FrCs2NbO4 (I-42m)

FrCs2NbO4 was derived from FrK2NbO4 (I-42m; itself a constructed crystal) by replacing K by Cs.

Structure relaxed by HSE06 in our DFT code. Also run on that structure: mBJ (VASP). Relaxed separately: r2SCAN (our DFT code) and the machine-learned potential PET-MAD-S 1.6.

Computing times, on virtual CPUs of a shared AMD EPYC server
Method | k-points | One run
HSE06 (our DFT code) | 6×6×6 | 55 s on 6 CPUs
HSE06 (VASP) | 3×3×3 | not given
r2SCAN (our DFT code) | 6×6×6 | 65 s on 1 CPU
mBJ (VASP) | 6×6×6 | not given
TASK (VASP) | 6×6×6 | not given
DD-RSH-CAM (VASP) | 3×3×3 | not given
PET-MAD-S 1.6 | n/a | under 1 s on 1 CPU
One run is the wall time to compute the 8-atom cell from scratch, at fixed geometry with those k-points, plus any analysis of its bands, orbitals and charges, which differs between methods. One run of DD-RSH-CAM (VASP) leaves out the run for its permittivity. Semilocal runs correct the energies, forces and stresses of HSE06 (VASP) for a coarse k-mesh, and a single run's time leaves them out.

data_FrCs2NbO4
_symmetry_space_group_name_H-M 'I-42m'
_symmetry_Int_Tables_number 121
_cell_length_a 7.232
_cell_length_b 7.232
_cell_length_c 8.159
_cell_angle_alpha 90
_cell_angle_beta 90
_cell_angle_gamma 90
loop_
_atom_site_label
_atom_site_fract_x
_atom_site_fract_y
_atom_site_fract_z
O1 0.1477 0.1477 0.3695
Cs1 0 0.5 0.25
Nb1 0 0 0.5
Fr1 0 0 0

Property | HSE06 | r2SCAN | PET-MAD-S 1.6 | mBJ
Band gap (eV) | 4.62 | 3.87 | n/a | 5.30
Formation energy (eV/atom) | −2.159 | −2.321 | n/a | n/a
Volume per atom (Å³) | 26.67 | 26.33 | 26.31 | n/a
Harmonic-mean electron mass (m_e) | 0.452 | 0.453 | n/a | 0.566

In HSE06 the gap is nearly direct; the conduction edge is mainly Fr s, Cs s and O s. The hybrid DD-RSH-CAM in the program VASP disagrees on the band gap, giving 6.73 eV.

At 0 K, PBEsol in our DFT code finds it unstable, with imaginary vibration at the zone centre (down to 46i cm⁻¹).